Relaxed crystal structures

CaNbO4 (P-1), relaxed in r2SCAN+rVV10:
{"group": "P-1", "cell": {"a": 5.276, "b": 5.378, "c": 6.418, "alpha": 69.95, "beta": 77.54, "gamma": 83.4}, "sites": [["Ca", "2i", 0.1992, 0.4221, 0.2356], ["Nb", "2i", 0.2749, 0.0865, 0.8485], ["O", "2i", 0.0164, 0.8065, 0.9262], ["O", "2i", 0.1838, 0.3577, 0.6144], ["O", "2i", 0.4838, 0.0531, 0.3848], ["O", "2i", 0.4953, 0.7517, 0.0413]]}

CaTaO4 (P-1), relaxed in r2SCAN+rVV10:
{"group": "P-1", "cell": {"a": 5.269, "b": 5.396, "c": 6.386, "alpha": 70.64, "beta": 77.39, "gamma": 83.45}, "sites": [["Ca", "2i", 0.2003, 0.4213, 0.2428], ["Ta", "2i", 0.2749, 0.0842, 0.8509], ["O", "2i", 0.01, 0.8147, 0.9176], ["O", "2i", 0.183, 0.3607, 0.6194], ["O", "2i", 0.4838, 0.0544, 0.3842], ["O", "2i", 0.4872, 0.7544, 0.0425]]}

MgNbO4 (P-1), relaxed in r2SCAN+rVV10:
{"group": "P-1", "cell": {"a": 5.209, "b": 5.272, "c": 5.937, "alpha": 64.56, "beta": 90.31, "gamma": 89.38}, "sites": [["Mg", "2i", 0.2517, 0.4026, 0.176], ["Nb", "2i", 0.2488, 0.0715, 0.8202], ["O", "2i", 0.0025, 0.7653, 0.9842], ["O", "2i", 0.1237, 0.2795, 0.5193], ["O", "2i", 0.5008, 0.0679, 0.3665], ["O", "2i", 0.5036, 0.7206, 0.0797]]}

SrNbO4 (P-1), relaxed in r2SCAN+rVV10:
{"group": "P-1", "cell": {"a": 5.318, "b": 5.652, "c": 6.543, "alpha": 71.86, "beta": 78.72, "gamma": 84.33}, "sites": [["Sr", "2i", 0.2038, 0.427, 0.2375], ["Nb", "2i", 0.2734, 0.0751, 0.8516], ["O", "2i", 0.0162, 0.8148, 0.9302], ["O", "2i", 0.1828, 0.333, 0.6296], ["O", "2i", 0.4921, 0.052, 0.3861], ["O", "2i", 0.4998, 0.7676, 0.0337]]}

MgTaO4 (P-1), relaxed in r2SCAN+rVV10:
{"group": "P-1", "cell": {"a": 5.062, "b": 4.822, "c": 6.213, "alpha": 72.27, "beta": 77.83, "gamma": 89}, "sites": [["Mg", "2i", 0.1782, 0.3918, 0.3038], ["Ta", "2i", 0.2825, 0.1055, 0.8494], ["O", "2i", -0.0347, 0.8309, 0.8792], ["O", "2i", 0.181, 0.4081, 0.623], ["O", "2i", 0.466, 0.052, 0.3861], ["O", "2i", 0.4128, 0.7306, 0.0823]]}

ZnTaO4 (P-1), relaxed in r2SCAN+rVV10:
{"group": "P-1", "cell": {"a": 5.11, "b": 4.768, "c": 6.195, "alpha": 73.27, "beta": 79.6, "gamma": 90.99}, "sites": [["Zn", "2i", 0.1745, 0.3988, 0.303], ["Ta", "2i", 0.282, 0.0976, 0.8492], ["O", "2i", 0.9566, 0.8236, 0.8851], ["O", "2i", 0.1832, 0.3973, 0.6194], ["O", "2i", 0.4845, 0.0621, 0.3819], ["O", "2i", 0.409, 0.7308, 0.0803]]}
